Relaxed structures: In0.9375Al0.0625P/In0.8125Ga0.1875As0.625P0.375 on AlAs0.5Sb0.5(001)

Each layer is strained to the substrate's lattice, and an alloy is one quasirandom cell.

Bulk In0.9375Al0.0625P, strained in its (001) plane (In0.9375Al0.0625P), relaxed in r2SCAN+rVV10:
{"group": "P-4m2", "cell": {"a": 8.365, "c": 11.583}, "sites": [["Al", "1c", 0.5, 0.5, 0.5], ["In", "1a", 0, 0, 0], ["In", "1b", 0.5, 0.5, 0], ["In", "1d", 0, 0, 0.5], ["In", "2g", 0, 0.5, 0.5002], ["In", "2g", 0, 0.5, 0.9994], ["In", "8l", 0.2521, 0.2525, 0.7474], ["P", "4j", 0, 0.2501, 0.3752], ["P", "4j", 0, 0.2511, 0.8724], ["P", "4k", 0.2499, 0.5, 0.125], ["P", "4k", 0.2624, 0.5, 0.617]]}

Bulk In0.8125Ga0.1875As0.625P0.375, strained in its (001) plane (10 As, 3 Ga, 13 In and 6 P atoms), relaxed in r2SCAN+rVV10:
32
Lattice="8.3651 0 0 0 8.3651 0 0 0 11.8732" pbc="T T T"
In 0.057 0.022 0.737
In 4.112 0.027 0.662
In 4.163 4.17 0.713
Ga 0.023 4.163 0.78
P 2.001 4.182 2.115
P 6.368 4.168 2.082
P 2.095 -0.001 2.227
As 6.262 0.007 2.2
In 2.057 2.127 3.623
In 2.059 6.236 3.63
In 6.316 2.174 3.666
In 6.319 6.183 3.673
As 4.171 2.116 5.135
As 4.164 6.248 5.165
As 0.022 2.197 5.266
As 0.037 6.156 5.297
In 0.022 0.011 6.715
In 4.156 0.017 6.684
In 4.116 4.163 6.726
Ga 0.079 4.154 6.758
As 6.361 4.18 8.093
P 2.012 4.086 8.192
As 6.265 8.362 8.218
As 2.093 0.104 8.31
In 6.255 2.133 9.707
Ga 2.096 2.185 9.664
In 2.094 6.196 9.66
In 6.264 6.229 9.708
P 4.061 2.13 11.044
As 0.102 2.205 11.148
P 4.164 6.254 11.133
As 0.013 6.163 11.238

A superlattice of the two layers (1 Al, 15 As, 4 Ga, 43 In and 33 P atoms), relaxed in r2SCAN:
96
Lattice="8.3651 0 0 0 8.3651 0 0 0 35.1891" pbc="T T T"
In 4.181 0 0.702
In 8.363 0 0.737
In 0.006 4.182 0.753
In 4.169 4.184 0.758
P 2.098 0.01 2.192
P 6.264 0.004 2.181
P 2.087 4.174 2.225
P 6.272 4.18 2.197
In 6.271 6.278 3.639
In 2.092 2.083 3.696
In 6.271 2.088 3.654
In 2.092 6.283 3.651
P 4.203 2.09 5.142
P 8.342 2.089 5.14
P 4.186 6.276 5.096
P 8.359 6.277 5.095
In 4.207 4.204 6.576
In 8.34 4.204 6.577
In 4.208 8.344 6.578
In 8.339 8.344 6.578
P 2.092 4.183 7.993
P 2.092 8.364 7.988
P 6.271 4.288 8.088
P 6.273 8.259 8.084
In 2.095 2.088 9.435
In 6.271 2.087 9.431
In 2.095 6.277 9.436
Al 6.272 6.278 9.434
P 4.29 6.287 10.789
P 8.259 6.278 10.775
P 4.185 2.078 10.885
P 8.363 2.086 10.871
In 4.21 4.207 12.274
In 8.339 4.207 12.273
In 4.206 8.34 12.328
In 8.345 8.34 12.289
P 2.093 4.203 13.691
P 6.274 4.185 13.756
P 2.073 8.345 13.751
P 6.297 8.36 13.799
In 2.075 2.12 15.167
In 6.295 2.109 15.226
In 2.074 6.245 15.204
In 6.297 6.253 15.234
P 4.17 2.086 16.628
P 4.176 6.276 16.638
P 0.018 2.2 16.697
P 0.013 6.16 16.709
In 0.036 8.363 18.037
Ga 0.012 4.18 18.06
In 4.186 4.181 18.073
In 4.15 8.364 18.092
P 1.986 4.182 19.414
P 6.393 4.19 19.42
P 2.065 8.36 19.547
As 6.304 8.351 19.582
In 2.042 2.13 20.931
In 2.045 6.229 20.943
In 6.335 2.186 20.989
In 6.338 6.171 21.038
As 4.169 2.117 22.432
As 4.153 6.245 22.478
As 0.028 2.201 22.595
As 0.053 6.152 22.642
In 0.024 0.015 24.038
In 4.152 0.02 23.989
In 4.112 4.158 24.032
Ga 0.082 4.151 24.087
As 6.358 4.18 25.401
P 2.014 4.085 25.504
As 6.261 8.362 25.528
As 2.096 0.106 25.623
In 6.257 2.135 27.012
Ga 2.095 2.19 26.969
In 2.09 6.194 26.965
In 6.267 6.226 27.016
P 4.058 2.142 28.333
P 4.161 6.242 28.427
As 0.105 2.209 28.455
As 0.015 6.16 28.552
In 4.1 0.03 29.791
In 0.065 0.026 29.915
In 4.157 4.167 29.891
Ga 0.024 4.16 29.97
As 6.233 0.022 31.318
P 2.005 4.18 31.312
P 6.358 4.159 31.26
P 2.12 0.005 31.385
In 2.083 2.113 32.809
In 6.282 2.149 32.829
In 6.283 6.215 32.788
In 2.082 6.254 32.804
As 0.006 2.097 34.38
As 4.176 2.12 34.364
As 4.184 6.245 34.351
As 8.362 6.269 34.37
